Relaxed surfaces of FeRe2B (P63/mmc)

Miller indices refer to the conventional cell with roughly a = 2.8 Å, c = 14.1 Å. A slab's termination, or an adsorbate's site, needn't be the most stable one. Unless it was free, the lattice is the bulk crystal's, which may come from another functional.

A (0001) slab (8 B, 8 Fe and 16 Re atoms), relaxed in r2SCAN with the first 12 atoms held:
32
Lattice="4.8978 0 0 0 5.6123 0 0 0 26.5786" pbc="T T F"
B 2.435 1.411 10.793
B 4.884 2.798 10.793
B 2.435 4.217 10.793
B 4.884 5.604 10.793
Re 1.608 0.013 12.253
Re 4.057 1.39 12.253
Re 1.608 2.819 12.253
Re 4.057 4.196 12.253
Fe 2.449 1.427 14.325
Fe 0 2.782 14.325
Fe 2.449 4.233 14.325
Fe 0 5.588 14.325
Fe 2.453 1.445 7.337
Fe 0.004 2.764 7.337
Fe 2.453 4.251 7.337
Fe 0.004 5.571 7.337
Re 1.608 0.01 9.318
Re 4.057 1.393 9.318
Re 1.608 2.816 9.318
Re 4.057 4.199 9.318
Re 3.285 0.012 16.378
Re 0.836 1.391 16.378
Re 3.285 2.818 16.378
Re 0.836 4.197 16.378
B 2.459 1.407 17.848
B 0.01 2.802 17.848
B 2.459 4.214 17.848
B 0.01 5.608 17.848
Re 3.286 0.002 19.233
Re 0.837 1.401 19.233
Re 3.286 2.808 19.233
Re 0.837 4.207 19.233

A (10-10) slab (24 B, 24 Fe and 48 Re atoms), relaxed in r2SCAN:
96
Lattice="5.6123 0 0 0 14.1303 0 0 0 28.4469" pbc="T T F"
Re 2.8 9.106 7.399
Re 5.606 9.106 7.399
Re 2.8 12.09 7.399
Re 5.606 12.09 7.399
B 1.4 10.598 8.011
B 4.207 10.598 8.011
B 1.426 3.533 8.241
B 4.232 3.533 8.241
Fe 1.409 7.099 8.208
Fe 4.216 7.099 8.208
Fe 1.409 14.097 8.208
Fe 4.216 14.097 8.208
Re 0.024 2.084 8.909
Re 2.831 2.084 8.909
Re 0.024 4.981 8.909
Re 2.831 4.981 8.909
Re 1.386 9.16 9.713
Re 4.192 9.16 9.713
Re 1.386 12.035 9.713
Re 4.192 12.035 9.713
B 0.003 3.533 10.52
B 2.809 3.533 10.52
Fe 2.789 7.077 10.587
Fe 5.595 7.077 10.587
B 2.793 10.598 10.574
B 5.599 10.598 10.574
Fe 2.789 14.118 10.587
Fe 5.595 14.118 10.587
Re 1.399 2.069 11.358
Re 4.205 2.069 11.358
Re 1.399 4.996 11.358
Re 4.205 4.996 11.358
Re 0.007 9.137 12.191
Re 2.813 9.137 12.191
Re 0.007 12.058 12.191
Re 2.813 12.058 12.191
B 1.414 3.533 12.976
B 4.22 3.533 12.976
Fe 1.43 7.072 13.01
Fe 4.236 7.072 13.01
B 1.406 10.598 13.019
B 4.212 10.598 13.019
Fe 1.43 14.123 13.01
Fe 4.236 14.123 13.01
Re 0.017 2.071 13.802
Re 2.823 2.071 13.802
Re 0.017 4.994 13.802
Re 2.823 4.994 13.802
Re 1.386 9.136 14.644
Re 4.193 9.136 14.644
Re 1.386 12.06 14.644
Re 4.193 12.06 14.644
Fe 2.78 0.007 15.437
Fe 5.586 0.007 15.437
B 2.803 3.533 15.428
B 5.61 3.533 15.428
Fe 2.78 7.058 15.437
Fe 5.586 7.058 15.437
B 2.795 10.598 15.471
B 5.601 10.598 15.471
Re 1.396 2.072 16.256
Re 4.202 2.072 16.256
Re 1.396 4.993 16.256
Re 4.202 4.993 16.256
Re 0.004 9.135 17.088
Re 2.81 9.135 17.088
Re 0.004 12.061 17.088
Re 2.81 12.061 17.088
Fe 1.42 0.012 17.859
Fe 4.226 0.012 17.859
B 1.416 3.533 17.873
B 4.222 3.533 17.873
Fe 1.42 7.053 17.859
Fe 4.226 7.053 17.859
B 1.4 10.598 17.927
B 4.206 10.598 17.927
Re 0.017 2.095 18.734
Re 2.823 2.095 18.734
Re 0.017 4.97 18.734
Re 2.823 4.97 18.734
Re 1.379 9.149 19.538
Re 4.185 9.149 19.538
Re 1.379 12.047 19.538
Re 4.185 12.047 19.538
Fe 2.8 0.034 20.238
Fe 5.606 0.034 20.238
Fe 2.8 7.032 20.238
Fe 5.606 7.032 20.238
B 2.783 10.598 20.206
B 5.589 10.598 20.206
B 0.003 3.533 20.435
B 2.809 3.533 20.435
Re 1.409 2.041 21.048
Re 4.216 2.041 21.048
Re 1.409 5.025 21.048
Re 4.216 5.025 21.048

A (10-12) slab (24 B, 24 Fe and 48 Re atoms), relaxed in r2SCAN:
96
Lattice="5.6123 0 0 0 14.9551 0 0 0 28.3765" pbc="T T F"
B 2.801 4.886 7.384
B 5.607 4.886 7.384
Re 1.399 3.338 7.634
Re 4.205 3.338 7.634
Re 1.4 10.435 8.366
Re 4.207 10.435 8.366
Re 1.392 6.037 8.513
Re 4.198 6.037 8.513
Fe 0.007 8.255 8.518
Fe 2.814 8.255 8.518
Fe 1.383 0.779 8.586
Fe 4.189 0.779 8.586
Re 1.397 13.291 9.307
Re 4.203 13.291 9.307
B 2.802 11.656 9.406
B 5.608 11.656 9.406
B 1.406 4.138 9.572
B 4.212 4.138 9.572
Re 0.006 2.464 9.88
Re 2.812 2.464 9.88
Re 0.017 9.742 10.577
Re 2.823 9.742 10.577
Re 0.009 5.251 10.829
Re 2.815 5.251 10.829
Fe 1.427 7.479 10.753
Fe 4.233 7.479 10.753
Fe 2.773 14.942 10.764
Fe 5.579 14.942 10.764
Re 0.019 12.454 11.516
Re 2.825 12.454 11.516
B 2.793 3.334 11.89
B 5.599 3.334 11.89
B 1.417 10.822 11.856
B 4.224 10.822 11.856
Re 1.382 1.682 12.197
Re 4.188 1.682 12.197
Re 1.395 8.91 12.911
Re 4.201 8.91 12.911
Fe 2.781 6.68 13.044
Fe 5.587 6.68 13.044
Fe 1.425 14.143 13.038
Fe 4.232 14.143 13.038
Re 1.386 4.444 13.143
Re 4.192 4.444 13.143
Re 1.395 11.676 13.862
Re 4.202 11.676 13.862
B 1.407 2.53 14.207
B 4.213 2.53 14.207
B 2.803 10.019 14.169
B 5.609 10.019 14.169
Re 0.008 0.873 14.515
Re 2.814 0.873 14.515
Re 0.017 8.105 15.234
Re 2.823 8.105 15.234
Fe 1.428 5.869 15.333
Fe 4.234 5.869 15.333
Fe 2.784 13.361 15.338
Fe 5.59 13.361 15.338
Re 0.008 3.639 15.466
Re 2.814 3.639 15.466
Re 0.021 10.867 16.18
Re 2.827 10.867 16.18
B 2.792 1.727 16.52
B 5.598 1.727 16.52
B 1.416 9.215 16.486
B 4.222 9.215 16.486
Re 1.384 0.095 16.861
Re 4.191 0.095 16.861
Re 1.394 7.298 17.547
Re 4.2 7.298 17.547
Fe 2.782 5.07 17.623
Fe 5.588 5.07 17.623
Fe 1.437 12.562 17.613
Fe 4.243 12.562 17.613
Re 1.386 2.807 17.8
Re 4.192 2.807 17.8
Re 1.397 10.085 18.496
Re 4.203 10.085 18.496
B 2.803 8.411 18.805
B 5.609 8.411 18.805
B 1.407 0.893 18.97
B 4.214 0.893 18.97
Re 0.006 14.213 19.07
Re 2.812 14.213 19.07
Fe 0.02 11.77 19.79
Fe 2.827 11.77 19.79
Fe 1.396 4.294 19.859
Fe 4.202 4.294 19.859
Re 0.012 6.512 19.864
Re 2.818 6.512 19.864
Re 0.003 2.114 20.011
Re 2.809 2.114 20.011
Re 0.004 9.211 20.742
Re 2.81 9.211 20.742
B 1.409 7.663 20.992
B 4.215 7.663 20.992

A (11-20) slab (16 B, 16 Fe and 32 Re atoms), relaxed in r2SCAN:
64
Lattice="4.8978 0 0 0 14.1303 0 0 0 24.39" pbc="T T F"
B 0.004 3.532 7.266
B 4.894 10.598 7.266
Re 1.481 2.049 7.436
Re 1.482 5.015 7.436
Re 3.416 9.116 7.436
Re 3.417 12.081 7.436
Fe 0 0 7.456
Fe 0 7.065 7.456
Re 4.028 2.106 8.628
B 2.397 3.532 8.64
Re 4.029 4.96 8.629
Re 0.869 9.171 8.629
B 2.501 10.598 8.64
Re 0.869 12.024 8.628
Fe 2.449 0 8.745
Fe 2.449 7.065 8.744
Fe 0 0 10.101
Re 1.581 2.098 10.093
B 4.833 3.532 10.094
Re 1.581 4.967 10.093
Fe 0 7.065 10.1
Re 3.317 9.163 10.093
B 0.065 10.598 10.094
Re 3.317 12.033 10.093
Fe 2.449 0 11.52
Re 4.025 2.065 11.463
B 2.405 3.533 11.52
Re 4.025 5.001 11.463
Fe 2.449 7.065 11.52
Re 0.873 9.13 11.463
B 2.493 10.598 11.52
Re 0.873 12.066 11.463
Fe 0 0 12.87
Re 1.576 2.065 12.927
B 4.853 3.532 12.87
Re 1.576 5.001 12.927
Fe 0 7.065 12.87
Re 3.322 9.13 12.927
B 0.044 10.598 12.87
Re 3.322 12.066 12.927
Fe 2.449 0 14.29
Re 4.03 2.098 14.297
B 2.384 3.533 14.296
Re 4.03 4.967 14.297
Fe 2.449 7.065 14.289
Re 0.868 9.163 14.297
B 2.514 10.598 14.296
Re 0.868 12.033 14.297
Fe 0 0 15.646
Fe 0 7.065 15.645
Re 1.58 2.105 15.761
B 4.846 3.533 15.75
Re 1.579 4.959 15.762
Re 3.318 9.171 15.762
B 0.052 10.597 15.75
Re 3.318 12.025 15.761
Fe 2.449 0 16.934
Fe 2.449 7.065 16.934
Re 3.931 2.05 16.954
Re 3.93 5.016 16.954
Re 0.968 9.114 16.954
Re 0.967 12.08 16.954
B 2.453 3.533 17.124
B 2.445 10.597 17.124
